Relaxed structures from a DFT study of Ni(CH2CHCH) adsorbed on Al/Ni-terminated NiAl(110)

They can include metastable forms and reference structures, such as a clean host or a free molecule. Learned potentials proposed many of the starting structures, and made any amorphous part.

A slab (Al32C3H4Ni33), relaxed in rev-vdW-DF2 with the first 32 atoms held:
72
Lattice="9.9787 0 0 -3.3262 9.408 0 0 0 22.5" pbc="T T F"
Ni 0 0 6
Al 2.495 0 6
Ni 4.989 0 6
Al 7.484 0 6
Al -0.832 2.352 6
Ni 1.663 2.352 6
Al 4.158 2.352 6
Ni 6.652 2.352 6
Ni -1.663 4.704 6
Al 0.832 4.704 6
Ni 3.326 4.704 6
Al 5.821 4.704 6
Al -2.495 7.056 6
Ni 0 7.056 6
Al 2.495 7.056 6
Ni 4.989 7.056 6
Al 0.832 1.176 8.037
Ni 3.326 1.176 8.037
Al 5.821 1.176 8.037
Ni 8.316 1.176 8.037
Ni 0 3.528 8.037
Al 2.495 3.528 8.037
Ni 4.989 3.528 8.037
Al 7.484 3.528 8.037
Al -0.832 5.88 8.037
Ni 1.663 5.88 8.037
Al 4.158 5.88 8.037
Ni 6.653 5.88 8.037
Ni -1.663 8.232 8.037
Al 0.832 8.232 8.037
Ni 3.326 8.232 8.037
Al 5.821 8.232 8.037
Ni 4.975 0.011 10.049
Al -0.821 2.341 10.024
Ni 6.671 2.347 10.017
Al 4.175 2.385 10.032
Ni 8.313 4.687 10.022
Al 7.463 7.026 10.019
Ni -0.013 7.069 10.038
Al 2.484 7.072 10.029
Ni 4.977 7.057 10.018
Ni -3.31 9.4 10.038
Al 4.167 9.397 10.042
Ni 1.69 2.37 10.114
Al 0.823 4.717 10.058
Ni 3.302 4.692 10.088
Al 5.808 4.691 10.064
Al 2.504 0.017 10.155
Ni -0.041 3.501 11.949
Ni 8.348 1.166 11.955
Ni 6.634 5.852 11.978
Ni 1.653 5.97 11.959
Ni -1.757 8.046 12.001
Ni 3.31 8.217 11.97
Al 0.807 1.147 12.142
Al 5.955 1.141 12.115
Ni 3.611 1.381 12.07
Ni 5.069 3.524 12.055
Al 4.155 5.916 12.121
Al 7.51 3.52 12.164
Al -0.825 5.836 12.17
Al 5.795 8.218 12.183
Al 0.776 8.28 12.195
Al 2.352 3.664 12.286
Ni 2.328 0.122 13.634
C 3.576 2.771 13.567
H 4.515 3.334 13.871
C 3.305 1.752 14.58
H 1.179 2.086 14.896
C 2.03 1.428 15.101
H 4.178 1.351 15.115
H 1.969 0.866 16.039

A slab (Al32C3H4Ni33), relaxed in rev-vdW-DF2 with the first 32 atoms held:
72
Lattice="9.9787 0 0 -3.3262 9.408 0 0 0 22.5" pbc="T T F"
Ni 0 0 6
Al 2.495 0 6
Ni 4.989 0 6
Al 7.484 0 6
Al -0.832 2.352 6
Ni 1.663 2.352 6
Al 4.158 2.352 6
Ni 6.652 2.352 6
Ni -1.663 4.704 6
Al 0.832 4.704 6
Ni 3.326 4.704 6
Al 5.821 4.704 6
Al -2.495 7.056 6
Ni 0 7.056 6
Al 2.495 7.056 6
Ni 4.989 7.056 6
Al 0.832 1.176 8.037
Ni 3.326 1.176 8.037
Al 5.821 1.176 8.037
Ni 8.316 1.176 8.037
Ni 0 3.528 8.037
Al 2.495 3.528 8.037
Ni 4.989 3.528 8.037
Al 7.484 3.528 8.037
Al -0.832 5.88 8.037
Ni 1.663 5.88 8.037
Al 4.158 5.88 8.037
Ni 6.653 5.88 8.037
Ni -1.663 8.232 8.037
Al 0.832 8.232 8.037
Ni 3.326 8.232 8.037
Al 5.821 8.232 8.037
Al 7.495 0.001 10.039
Al -0.81 2.335 10.044
Ni 1.669 2.339 10.048
Ni 6.678 2.343 10.026
Al 4.184 2.385 9.995
Al 0.828 4.7 10.041
Ni 3.317 4.715 10.021
Al 5.821 4.697 10.033
Ni 8.314 4.678 10.015
Ni 4.974 7.039 10.006
Al 7.48 7.035 10.046
Al 2.48 7.063 10.043
Ni 4.987 0.008 10.056
Ni -0.008 7.093 10.128
Ni -3.281 9.402 10.093
Al -0.828 9.4 10.202
Ni 8.366 1.167 11.97
Ni 3.522 1.407 11.989
Ni 0.018 3.494 11.969
Ni 5.02 3.555 11.965
Ni 6.601 5.806 11.969
Ni 1.649 5.89 11.957
Ni 3.311 8.229 11.95
Al -0.833 5.772 12.122
Al 5.73 8.203 12.085
Al 0.893 1.179 12.24
Al 5.904 1.191 12.181
Al 7.504 3.5 12.168
Al 2.496 3.575 12.183
Al 4.132 5.88 12.171
Ni -1.858 7.936 12.189
Al 0.86 8.304 12.281
Ni 2.575 0.062 13.609
C -2.05 8.019 14.122
H 0.731 7.112 14.168
C 0.392 8.058 14.64
H 6.927 8.067 14.57
C -0.995 8.097 15.052
H 1.143 8.411 15.355
H -1.233 8.351 16.094

A slab (Al32C3H4Ni33), relaxed in rev-vdW-DF2 with the first 32 atoms held:
72
Lattice="9.9787 0 0 -3.3262 9.408 0 0 0 22.5" pbc="T T F"
Ni 0 0 6
Al 2.495 0 6
Ni 4.989 0 6
Al 7.484 0 6
Al -0.832 2.352 6
Ni 1.663 2.352 6
Al 4.158 2.352 6
Ni 6.652 2.352 6
Ni -1.663 4.704 6
Al 0.832 4.704 6
Ni 3.326 4.704 6
Al 5.821 4.704 6
Al -2.495 7.056 6
Ni 0 7.056 6
Al 2.495 7.056 6
Ni 4.989 7.056 6
Al 0.832 1.176 8.037
Ni 3.326 1.176 8.037
Al 5.821 1.176 8.037
Ni 8.316 1.176 8.037
Ni 0 3.528 8.037
Al 2.495 3.528 8.037
Ni 4.989 3.528 8.037
Al 7.484 3.528 8.037
Al -0.832 5.88 8.037
Ni 1.663 5.88 8.037
Al 4.158 5.88 8.037
Ni 6.653 5.88 8.037
Ni -1.663 8.232 8.037
Al 0.832 8.232 8.037
Ni 3.326 8.232 8.037
Al 5.821 8.232 8.037
Ni 1.684 2.349 10.012
Al 4.17 2.336 10.03
Al 0.833 4.708 10.03
Ni 3.332 4.684 10.025
Al 2.475 7.021 10.01
Ni -0.02 7.059 10.016
Ni 4.977 7.072 10.034
Al 7.472 7.074 10.032
Al -0.835 9.403 10.049
Ni 1.671 9.386 10.035
Ni 9.946 0.019 10.074
Al -0.824 2.376 10.05
Ni 6.671 2.371 10.104
Al 5.818 4.716 10.061
Ni 8.298 4.694 10.08
Al 7.486 0.018 10.158
Ni 4.968 3.498 11.948
Ni 3.356 1.167 11.964
Ni 0.096 3.586 11.954
Ni 1.643 5.852 11.971
Ni 6.64 5.965 11.963
Ni 3.19 8.044 11.993
Ni -1.697 8.226 11.973
Al 5.81 1.125 12.126
Al 0.94 1.175 12.136
Ni 8.555 1.413 12.133
Al -0.835 5.911 12.147
Al 2.525 3.521 12.173
Al 4.164 5.84 12.173
Al 0.779 8.214 12.177
Al 5.761 8.271 12.191
Al 7.401 3.682 12.313
Ni 4.078 9.385 13.646
C 8.246 2.6 13.754
H -0.778 2.901 14.22
C 7.443 1.74 14.64
H 6.378 2.002 14.744
C 7.94 0.724 15.47
H 9.019 0.575 15.577
H 7.313 0.304 16.261

A slab (Al32C3H4Ni33), relaxed in rev-vdW-DF2 with the first 32 atoms held:
72
Lattice="9.9787 0 0 -3.3262 9.408 0 0 0 22.5" pbc="T T F"
Ni 0 0 6
Al 2.495 0 6
Ni 4.989 0 6
Al 7.484 0 6
Al -0.832 2.352 6
Ni 1.663 2.352 6
Al 4.158 2.352 6
Ni 6.652 2.352 6
Ni -1.663 4.704 6
Al 0.832 4.704 6
Ni 3.326 4.704 6
Al 5.821 4.704 6
Al -2.495 7.056 6
Ni 0 7.056 6
Al 2.495 7.056 6
Ni 4.989 7.056 6
Al 0.832 1.176 8.037
Ni 3.326 1.176 8.037
Al 5.821 1.176 8.037
Ni 8.316 1.176 8.037
Ni 0 3.528 8.037
Al 2.495 3.528 8.037
Ni 4.989 3.528 8.037
Al 7.484 3.528 8.037
Al -0.832 5.88 8.037
Ni 1.663 5.88 8.037
Al 4.158 5.88 8.037
Ni 6.653 5.88 8.037
Ni -1.663 8.232 8.037
Al 0.832 8.232 8.037
Ni 3.326 8.232 8.037
Al 5.821 8.232 8.037
Ni 4.986 0.013 10.023
Ni 9.975 0 10.036
Ni 6.657 2.348 10.044
Ni 3.322 4.707 10.038
Ni 8.314 4.698 10.047
Ni 5.013 7.042 10.041
Ni 0.016 7.063 10.027
Al 2.51 7.069 10.033
Al 4.147 9.389 10.023
Al 2.494 0.009 10.056
Al -0.826 2.368 10.095
Ni 1.641 2.365 10.062
Al 4.147 2.357 10.054
Al 0.82 4.683 10.113
Al 5.817 4.696 10.06
Al -2.489 7.062 10.052
Ni 8.27 1.073 11.927
Ni 3.322 1.193 11.983
Ni 4.945 3.511 11.989
Ni 6.623 5.915 11.99
Ni 1.731 5.954 11.953
Ni 3.333 8.237 11.976
Ni -1.656 8.255 11.988
Al 0.841 1.149 12.148
Al 7.418 3.467 12.136
Al -0.755 5.957 12.074
Al 5.802 1.166 12.174
Ni -0.027 3.436 12.223
Al 2.475 3.549 12.17
Al 4.17 5.887 12.17
Al 5.823 8.217 12.177
Al 0.851 8.277 12.155
Ni 7.983 5.066 13.765
C -0.82 3.337 14.004
H 8.737 2.37 14.314
H 0.493 5.853 14.303
C -0.359 5.601 14.948
C -0.756 4.255 15.1
H -0.54 6.312 15.758
H -1.198 3.941 16.056

A slab (Al32C3H4Ni33), relaxed in rev-vdW-DF2 with the first 32 atoms held:
72
Lattice="9.9787 0 0 -3.3262 9.408 0 0 0 22.5" pbc="T T F"
Ni 0 0 6
Al 2.495 0 6
Ni 4.989 0 6
Al 7.484 0 6
Al -0.832 2.352 6
Ni 1.663 2.352 6
Al 4.158 2.352 6
Ni 6.652 2.352 6
Ni -1.663 4.704 6
Al 0.832 4.704 6
Ni 3.326 4.704 6
Al 5.821 4.704 6
Al -2.495 7.056 6
Ni 0 7.056 6
Al 2.495 7.056 6
Ni 4.989 7.056 6
Al 0.832 1.176 8.037
Ni 3.326 1.176 8.037
Al 5.821 1.176 8.037
Ni 8.316 1.176 8.037
Ni 0 3.528 8.037
Al 2.495 3.528 8.037
Ni 4.989 3.528 8.037
Al 7.484 3.528 8.037
Al -0.832 5.88 8.037
Ni 1.663 5.88 8.037
Al 4.158 5.88 8.037
Ni 6.653 5.88 8.037
Ni -1.663 8.232 8.037
Al 0.832 8.232 8.037
Ni 3.326 8.232 8.037
Al 5.821 8.232 8.037
Al 2.515 0.016 10.05
Ni 6.662 2.334 10.016
Al 9.144 2.348 10.049
Ni 1.654 2.371 10.012
Al 4.162 2.354 10.03
Al 0.812 4.71 10.03
Ni 3.305 4.702 10.025
Al 5.795 4.674 10.011
Ni 8.293 4.705 10.035
Ni 5.009 7.05 10.034
Al 4.179 9.402 10.032
Ni 0.012 7.08 10.104
Al 2.507 7.057 10.061
Ni -3.298 9.384 10.074
Ni 1.66 9.388 10.08
Al -2.479 7.064 10.158
Ni 1.642 5.85 11.948
Ni 8.321 1.143 11.973
Ni 3.348 1.286 11.955
Ni 4.969 3.5 11.971
Ni -0.018 3.553 11.964
Ni 6.521 5.689 11.994
Ni 3.411 8.248 11.962
Al 5.852 1.183 12.146
Al 0.795 1.279 12.136
Al -0.877 5.854 12.127
Ni -1.519 8.539 12.133
Al 7.485 3.472 12.177
Al 2.478 3.554 12.173
Al 4.118 5.873 12.173
Al 5.877 8.189 12.19
Al 1.005 8.204 12.312
Ni 7.487 6.977 13.646
C -0.295 8.651 13.75
H 3.001 0.245 14.213
C -0.845 7.613 14.638
H -0.246 6.694 14.75
C -1.971 7.75 15.464
H -2.47 8.719 15.562
H -2.162 7.025 16.26
